Relaxed structures: Fm-3m NaF(100) on 4H SiC(10-10)

3 cells of NaF(100) on 1 of SiC(10-10), with [011] along [1-210]; the film is strained by +4.3% and −4.4% in the plane and +0.1% along its normal. The learned potential PET-MAD placed the film on the substrate, for up to three pairs of terminations. DFT then relaxed up to 6 Å on each side of the interface, with the rest of the substrate held and the rest of the film rigid, and the same atoms of each slab alone.

The interface (28 C, 24 F, 24 Na and 28 Si atoms), relaxed in r2SCAN+rVV10:
104
Lattice="3.074 0 0 0 10.0628 0 0 0 50.4" pbc="T T F"
C 1.536 0.694 7.256
Si 1.536 2.399 7.318
C 3.072 3.258 7.875
Si 3.072 9.985 7.865
C 3.071 8.194 8.102
Si 3.072 5.066 8.171
Si 1.535 7.62 8.837
C 1.536 5.689 8.909
C 3.073 0.627 9.783
Si 0 2.467 9.818
C 1.536 3.169 10.641
Si 1.536 0.002 10.654
Si 1.537 5.047 10.714
C 1.536 8.179 10.69
C 3.073 5.664 11.558
Si 0 7.579 11.552
C 1.537 0.625 12.447
Si 1.537 2.516 12.447
Si 0 0.001 13.335
C 0 3.147 13.335
Si 0 5.033 13.335
C 0 8.178 13.335
C 1.537 5.656 14.222
Si 1.537 7.548 14.222
C 0 0.625 15.11
Si 0 2.516 15.11
Si 1.537 0.001 15.997
C 1.537 3.147 15.997
Si 1.537 5.033 15.997
C 1.537 8.178 15.997
C 0 5.656 16.884
Si 0 7.548 16.884
C 1.537 0.625 17.772
Si 1.537 2.516 17.772
Si 0 0.001 18.659
C 0 3.147 18.659
Si 0 5.033 18.659
C 0 8.178 18.659
C 1.537 5.656 19.546
Si 1.537 7.548 19.546
C 0 0.638 20.432
Si 0 2.55 20.448
Si 1.537 0.005 21.278
C 1.537 3.148 21.322
Si 1.537 5.035 21.335
C 1.537 8.194 21.352
C 0 5.65 22.215
Si 0 7.514 22.218
C 1.537 0.665 23.083
Si 1.537 2.587 23.164
Si 0 0.006 23.78
C 0 3.131 23.966
Si 0 4.996 24.071
C 0.001 8.26 24.107
C 1.537 5.701 24.813
Si 1.538 7.45 24.818
F 1.538 7.988 26.467
Na 0.003 2.483 26.616
Na 0.003 5.361 26.995
F 1.54 0.869 27.079
Na 0.003 9.472 27.133
F 1.54 3.891 27.354
F 0.005 5.895 29.307
F 0.005 9.15 29.331
Na 1.542 0.903 29.388
Na 1.542 4.069 29.472
Na 1.542 7.502 29.469
F 0.005 2.45 29.596
F 1.543 0.773 31.739
Na 0.006 5.831 31.716
F 1.543 7.515 31.706
Na 0.006 9.206 31.712
Na 0.005 2.471 31.767
F 1.543 4.19 31.751
Na 1.544 0.808 34.019
F 0.006 2.485 34.019
Na 1.544 4.162 34.019
F 0.006 5.839 34.019
Na 1.544 7.516 34.019
F 0.006 9.193 34.019
F 1.544 0.808 36.295
Na 0.006 2.485 36.295
F 1.544 4.162 36.295
Na 0.006 5.839 36.295
F 1.544 7.516 36.295
Na 0.006 9.193 36.295
Na 1.544 0.808 38.572
F 0.006 2.485 38.572
Na 1.544 4.162 38.572
F 0.006 5.839 38.572
Na 1.544 7.516 38.572
F 0.006 9.193 38.572
F 1.551 0.81 40.857
Na 0.013 2.487 40.863
F 1.551 4.165 40.857
Na 0.013 5.841 40.863
F 1.551 7.519 40.857
Na 0.013 9.196 40.863
Na 1.544 0.805 43.135
Na 1.544 4.159 43.135
Na 1.544 7.513 43.135
F 0.008 2.482 43.171
F 0.008 5.837 43.171
F 0.008 9.191 43.171

The strained slab of Fm-3m NaF(100) alone (24 F and 24 Na atoms), relaxed in r2SCAN+rVV10:
48
Lattice="3.074 0 0 0 10.0628 0 0 0 30.24" pbc="T T F"
F 1.546 0.826 7.119
Na 0.009 2.504 7.133
F 1.546 4.18 7.117
Na 0.009 5.857 7.135
F 1.546 7.534 7.119
Na 0.009 9.21 7.137
Na 1.545 0.828 9.41
F 0.008 2.505 9.415
Na 1.545 4.181 9.414
F 0.008 5.859 9.416
Na 1.545 7.535 9.413
F 0.008 9.213 9.416
F 1.546 0.83 11.702
Na 0.009 2.506 11.703
F 1.546 4.184 11.703
Na 0.008 5.861 11.704
F 1.546 7.538 11.703
Na 0.008 9.215 11.703
Na 1.546 0.831 13.989
F 0.01 2.508 13.989
Na 1.546 4.185 13.989
F 0.01 5.862 13.989
Na 1.546 7.539 13.989
F 0.01 9.216 13.989
F 1.546 0.831 16.266
Na 0.01 2.508 16.266
F 1.546 4.185 16.266
Na 0.01 5.862 16.266
F 1.546 7.539 16.266
Na 0.01 9.216 16.266
Na 1.546 0.831 18.542
F 0.01 2.508 18.542
Na 1.546 4.185 18.542
F 0.01 5.862 18.542
Na 1.546 7.539 18.542
F 0.01 9.216 18.542
F 1.554 0.833 20.828
Na 0.016 2.51 20.833
F 1.554 4.188 20.828
Na 0.016 5.864 20.833
F 1.554 7.542 20.828
Na 0.016 9.219 20.833
Na 1.547 0.828 23.105
F 0.011 2.505 23.141
Na 1.547 4.182 23.105
F 0.011 5.86 23.141
Na 1.547 7.536 23.105
F 0.011 9.214 23.141
